Relaxed surfaces of PtNiSn (P63/mmc)

Miller indices refer to the conventional cell with roughly a = 4.3 Å, c = 5.5 Å. A slab's termination, or an adsorbate's site, needn't be the most stable one. Unless it was free, the lattice is the bulk crystal's, which may come from another functional.

A (0001) slab with S added as an adsorbate (16 Ni, 16 Pt, 1 S and 16 Sn atoms), relaxed in RPBE with the first 28 atoms held:
49
Lattice="4.4454 7.6996 0 -4.4454 7.6996 0 0 0 24.0943" pbc="T T F"
Sn 0 -0.001 5.973
Sn -2.223 3.849 5.973
Sn 2.223 3.849 5.973
Sn 0 7.699 5.973
Pt 0 2.565 7.099
Pt -2.223 6.415 7.099
Pt 2.223 6.415 7.099
Pt 0 10.265 7.099
Ni 0 5.133 7.652
Ni -2.223 8.983 7.652
Ni 2.223 8.983 7.652
Ni 0 12.833 7.652
Pt 0 0 8.694
Pt -2.223 3.85 8.694
Pt 2.223 3.85 8.694
Pt 0 7.7 8.694
Sn 0 2.567 10.096
Ni 0 5.133 10.096
Sn -2.223 6.416 10.096
Sn 2.223 6.416 10.096
Ni -2.223 8.983 10.096
Ni 2.223 8.983 10.096
Sn 0 10.266 10.096
Ni 0 12.833 10.096
Pt 0 0 11.498
Pt -2.223 3.85 11.498
Pt 2.223 3.85 11.498
Pt 0 7.7 11.498
Sn 0.011 5.106 12.777
Ni 2.184 6.44 12.815
Sn 2.252 8.989 12.777
Sn -0.017 12.844 12.791
Ni -2.217 6.387 12.936
Ni 0.028 10.277 12.937
Ni 0.049 2.539 13.038
Sn -2.178 8.958 12.98
Pt -2.131 3.799 14.41
Pt -4.317 7.684 14.428
Pt 0.024 7.689 14.411
Pt -2.143 11.451 14.428
Ni 0.096 5.068 15.347
Ni 2.33 8.937 15.347
Ni 0.079 12.79 15.369
Sn 2.308 6.37 15.598
Sn -2.139 6.322 15.708
Sn 0.126 10.245 15.709
Sn 0.094 2.515 15.837
Ni -1.994 8.853 15.875
S -3.003 9.435 17.724

A (0001) slab with S added as an adsorbate (16 Ni, 16 Pt, 1 S and 16 Sn atoms), relaxed in RPBE with the first 28 atoms held:
49
Lattice="4.4454 7.6996 0 -4.4454 7.6996 0 0 0 24.0943" pbc="T T F"
Sn 0 -0.001 5.973
Sn -2.223 3.849 5.973
Sn 2.223 3.849 5.973
Sn 0 7.699 5.973
Pt 0 2.565 7.099
Pt -2.223 6.415 7.099
Pt 2.223 6.415 7.099
Pt 0 10.265 7.099
Ni 0 5.133 7.652
Ni -2.223 8.983 7.652
Ni 2.223 8.983 7.652
Ni 0 12.833 7.652
Pt 0 0 8.694
Pt -2.223 3.85 8.694
Pt 2.223 3.85 8.694
Pt 0 7.7 8.694
Sn 0 2.567 10.096
Ni 0 5.133 10.096
Sn -2.223 6.416 10.096
Sn 2.223 6.416 10.096
Ni -2.223 8.983 10.096
Ni 2.223 8.983 10.096
Sn 0 10.266 10.096
Ni 0 12.833 10.096
Pt 0 0 11.498
Pt -2.223 3.85 11.498
Pt 2.223 3.85 11.498
Pt 0 7.7 11.498
Sn -0.108 5.171 12.772
Ni 2.223 6.359 12.797
Sn 0.108 12.871 12.772
Ni 0.061 2.551 12.918
Sn -2.223 8.742 12.947
Sn 2.223 8.941 12.868
Ni -0.061 10.25 12.918
Ni -2.223 6.244 14.042
Pt -2.223 11.443 14.306
Pt 0.135 7.598 14.424
Pt 4.31 7.598 14.424
Pt 2.223 11.313 14.423
Ni -0.055 4.975 15.325
Ni 0.055 12.674 15.325
Ni 2.223 8.906 15.529
Ni -2.223 8.18 15.589
Sn 2.223 6.232 15.666
Sn 0.188 2.397 15.762
Sn -0.188 10.097 15.762
Sn -2.223 5.719 16.636
S -2.223 9.394 17.393

A (0001) slab with S added as an adsorbate (16 Ni, 16 Pt, 1 S and 16 Sn atoms), relaxed in RPBE with the first 32 atoms held:
49
Lattice="4.4454 7.6996 0 -4.4454 7.6996 0 0 0 24.0943" pbc="T T F"
Sn 0 2.552 5.867
Sn -2.223 6.402 5.867
Sn 2.223 6.402 5.867
Sn 0 10.252 5.867
Ni 0 5.118 6.12
Ni -2.223 8.968 6.12
Ni 2.223 8.968 6.12
Ni 0 12.818 6.12
Pt 0 7.686 7.131
Pt -2.223 11.536 7.131
Pt 2.223 11.536 7.131
Pt 0 15.386 7.131
Ni 0 2.567 8.694
Sn 0 5.133 8.694
Ni -2.223 6.416 8.694
Ni 2.223 6.416 8.694
Sn -2.223 8.983 8.694
Sn 2.223 8.983 8.694
Ni 0 10.266 8.694
Sn 0 12.833 8.694
Pt 0 0 10.096
Pt -2.223 3.85 10.096
Pt 2.223 3.85 10.096
Pt 0 7.7 10.096
Sn 0 2.567 11.498
Ni 0 5.133 11.498
Sn -2.223 6.416 11.498
Sn 2.223 6.416 11.498
Ni -2.223 8.983 11.498
Ni 2.223 8.983 11.498
Sn 0 10.266 11.498
Ni 0 12.833 11.498
Pt 2.189 3.828 12.872
Pt 0.024 7.713 12.877
Pt 4.399 7.676 13.043
Pt 2.18 11.518 13.045
Ni -0.067 5.129 13.932
Ni -2.258 8.924 13.932
Ni -0.066 12.793 13.925
Ni 2.188 8.962 14.111
Pt 0.123 2.635 14.338
Pt -2.227 6.412 14.343
Pt 2.139 6.346 14.395
Pt -0.103 10.226 14.402
Sn -0.038 7.673 15.619
Sn -2.217 11.555 15.647
Sn 1.715 11.781 15.82
Sn -0.053 14.848 15.817
S 3.173 9.536 16.028

A (0001) slab (16 Ni, 16 Pt and 16 Sn atoms), relaxed in RPBE with the first 28 atoms held:
48
Lattice="4.4454 7.6996 0 -4.4454 7.6996 0 0 0 24.0943" pbc="T T F"
Sn 0 -0.001 5.973
Sn -2.223 3.849 5.973
Sn 2.223 3.849 5.973
Sn 0 7.699 5.973
Pt 0 2.565 7.099
Pt -2.223 6.415 7.099
Pt 2.223 6.415 7.099
Pt 0 10.265 7.099
Ni 0 5.133 7.652
Ni -2.223 8.983 7.652
Ni 2.223 8.983 7.652
Ni 0 12.833 7.652
Pt 0 0 8.694
Pt -2.223 3.85 8.694
Pt 2.223 3.85 8.694
Pt 0 7.7 8.694
Sn 0 2.567 10.096
Ni 0 5.133 10.096
Sn -2.223 6.416 10.096
Sn 2.223 6.416 10.096
Ni -2.223 8.983 10.096
Ni 2.223 8.983 10.096
Sn 0 10.266 10.096
Ni 0 12.833 10.096
Pt 0 0 11.498
Pt -2.223 3.85 11.498
Pt 2.223 3.85 11.498
Pt 0 7.7 11.498
Sn -0.121 5.199 12.789
Sn -2.223 8.827 12.8
Sn 0.121 12.899 12.789
Ni 0.049 2.588 12.888
Ni 2.223 6.36 12.898
Sn 2.223 8.979 12.85
Ni -0.049 10.288 12.888
Ni -2.223 6.394 13.993
Pt 0.076 7.73 14.45
Pt 4.369 7.73 14.45
Pt 2.223 11.435 14.447
Pt -2.223 11.529 14.365
Ni -0.14 5.198 15.35
Ni -2.223 8.812 15.364
Ni 0.14 12.897 15.35
Ni 2.223 8.96 15.475
Sn 0.058 2.589 15.679
Sn 2.223 6.328 15.676
Sn -0.058 10.289 15.679
Sn -2.223 6.408 16.556
